Relaxed surfaces of MgZn2O3 (Cmc21)

Miller indices refer to the conventional cell with roughly a = 9.8 Å, b = 5.6 Å, c = 5.1 Å. A slab's termination, or an adsorbate's site, needn't be the most stable one. Unless it was free, the lattice is the bulk crystal's, which may come from another functional.

A (100) slab (6 Mg, 18 O and 12 Zn atoms), relaxed in r2SCAN+rVV10:
36
Lattice="5.1654 0 0 0 5.6053 0 0 0 27.2675" pbc="T T F"
O 1.943 1.84 7.179
O 4.526 3.765 7.179
Zn 0.109 2.067 7.377
Zn 2.692 3.538 7.377
Mg 2.583 0.906 8.743
Mg 0.001 4.699 8.743
O 4.541 0.939 8.783
O 1.959 4.667 8.783
O 1.979 1.852 10.378
Zn 5.162 1.879 10.412
Zn 2.579 3.727 10.412
O 4.561 3.754 10.378
Zn 2.577 0.936 12.009
O 4.559 0.938 12.023
O 1.976 4.667 12.023
Zn 5.16 4.67 12.009
Mg 0.009 1.862 13.634
O 1.976 1.88 13.634
Mg 2.591 3.743 13.634
O 4.559 3.725 13.634
O 4.559 0.938 15.244
O 1.976 4.667 15.244
Zn 2.577 0.936 15.258
Zn 5.16 4.67 15.258
O 1.979 1.852 16.889
Zn 5.162 1.879 16.855
Zn 2.579 3.727 16.855
O 4.561 3.754 16.889
Mg 2.583 0.906 18.525
O 4.541 0.939 18.484
Mg 0.001 4.699 18.525
O 1.959 4.667 18.484
Zn 0.109 2.067 19.891
Zn 2.692 3.538 19.891
O 1.943 1.84 20.089
O 4.526 3.765 20.089

A (110) slab (6 Mg, 18 O and 12 Zn atoms), relaxed in r2SCAN+rVV10 with the first 12 atoms held:
36
Lattice="5.1654 0 0 0 5.6054 0 0 0 27.2771" pbc="T T F"
Zn 2.585 0.471 12.022
O 4.566 0.461 12.02
Zn 0.003 2.332 12.014
O 1.983 2.342 12.016
Zn 2.585 3.272 13.642
O 4.566 3.275 13.632
Mg 0.014 5.134 13.628
O 1.98 5.147 13.651
O 4.563 0.459 15.24
Zn 0.003 2.334 15.249
Mg 2.596 0.472 15.263
O 1.983 2.331 15.259
O 4.545 3.255 7.177
O 1.961 5.198 7.153
Zn 2.714 3.495 7.38
Zn 0.126 4.952 7.375
Zn 2.586 0.513 8.74
Mg 0.016 2.304 8.734
O 4.558 0.462 8.782
O 1.976 2.377 8.791
O 4.57 3.249 10.376
Mg 2.599 3.287 10.423
Zn 0.009 5.126 10.41
O 1.99 5.152 10.392
Zn 0.007 5.118 16.844
O 4.57 3.246 16.884
Zn 2.587 3.274 16.877
O 1.986 5.148 16.874
Zn 2.578 0.478 18.535
O 4.553 0.462 18.466
Mg 0.009 2.304 18.517
O 1.977 2.356 18.524
Zn 0.132 4.945 19.849
Mg 2.67 3.397 20.012
O 4.547 3.254 20.081
O 1.968 5.16 20.118

A (310) slab (8 Mg, 24 O and 16 Zn atoms), relaxed in r2SCAN+rVV10:
48
Lattice="5.1654 0 0 0 9.7087 0 0 0 23.6723" pbc="T T F"
O 1.982 0.812 7.175
O 1.966 4.064 7.202
O 1.982 7.279 7.203
Mg 0.1 4.03 7.33
Zn 0.166 0.798 7.508
Zn 0.169 7.286 7.508
Zn 2.554 2.445 8.001
Mg 2.589 5.664 8.033
Zn 2.567 8.903 8.011
O 4.54 2.428 8.096
O 4.547 5.645 8.09
O 4.541 8.896 8.16
O 1.97 5.669 9.941
O 1.957 2.421 9.956
Zn 5.159 2.427 10.011
Zn 0.001 5.651 10.014
O 1.952 8.92 9.971
Mg 5.16 8.892 10.05
Mg 2.567 0.822 10.883
O 4.533 0.806 10.921
Zn 2.555 4.041 10.86
O 4.539 4.041 10.917
Zn 2.556 7.294 10.865
O 4.54 7.269 10.916
O 1.956 0.813 12.756
Zn 5.138 0.814 12.813
O 1.951 4.049 12.752
Mg 5.15 4.033 12.79
O 1.957 7.295 12.757
Zn 5.138 7.269 12.807
Mg 2.577 5.671 13.623
Zn 2.576 2.428 13.661
O 4.54 2.434 13.716
O 4.534 5.644 13.701
Zn 2.584 8.912 13.658
O 4.553 8.894 13.732
O 1.959 5.667 15.513
O 1.957 2.427 15.576
Mg 0.006 8.899 15.639
O 1.965 8.919 15.583
Zn 5.136 2.409 15.671
Zn 5.15 5.66 15.662
Zn 2.749 4.057 16.164
Zn 2.752 7.277 16.164
Mg 2.683 0.825 16.342
O 4.548 0.79 16.47
O 4.565 4.043 16.497
O 4.565 7.284 16.47

A (010) slab (8 Mg, 24 O and 16 Zn atoms), relaxed in r2SCAN+rVV10:
48
Lattice="5.1654 0 0 0 9.709 0 0 0 23.695" pbc="T T F"
O 4.542 0 7.185
O 4.565 3.247 7.206
O 4.565 6.461 7.206
Mg 2.671 0 7.347
Zn 2.756 3.233 7.53
Zn 2.756 6.475 7.53
Zn 5.136 1.613 8.009
Mg 0.019 4.854 8.035
Zn 5.136 8.096 8.009
O 1.956 1.606 8.114
O 1.956 8.103 8.114
O 1.967 4.854 8.179
O 4.548 4.854 9.949
Zn 2.576 1.611 10.032
O 4.539 1.608 9.963
Zn 2.576 8.098 10.032
O 4.539 8.101 9.963
Mg 2.588 4.854 10.071
O 1.949 0 10.945
Mg 5.149 0 10.876
O 1.958 3.233 10.935
Zn 5.141 3.224 10.869
O 1.958 6.476 10.935
Zn 5.141 6.485 10.869
Mg 2.566 0 12.819
O 4.532 0 12.75
Zn 2.558 3.224 12.826
O 4.541 3.233 12.76
Zn 2.558 6.485 12.826
O 4.541 6.476 12.76
Mg 0.005 4.854 13.624
O 1.957 1.608 13.732
Zn 5.159 1.611 13.663
O 1.965 4.854 13.746
O 1.957 8.101 13.732
Zn 5.159 8.098 13.663
O 4.55 4.854 15.516
O 4.538 1.606 15.58
O 4.538 8.103 15.58
Zn 2.553 1.613 15.686
Mg 2.602 4.854 15.66
Zn 2.553 8.096 15.686
Zn 0.173 3.233 16.165
Zn 0.173 6.475 16.165
Mg 0.089 0 16.348
O 1.959 0 16.509
O 1.983 3.247 16.489
O 1.983 6.461 16.489
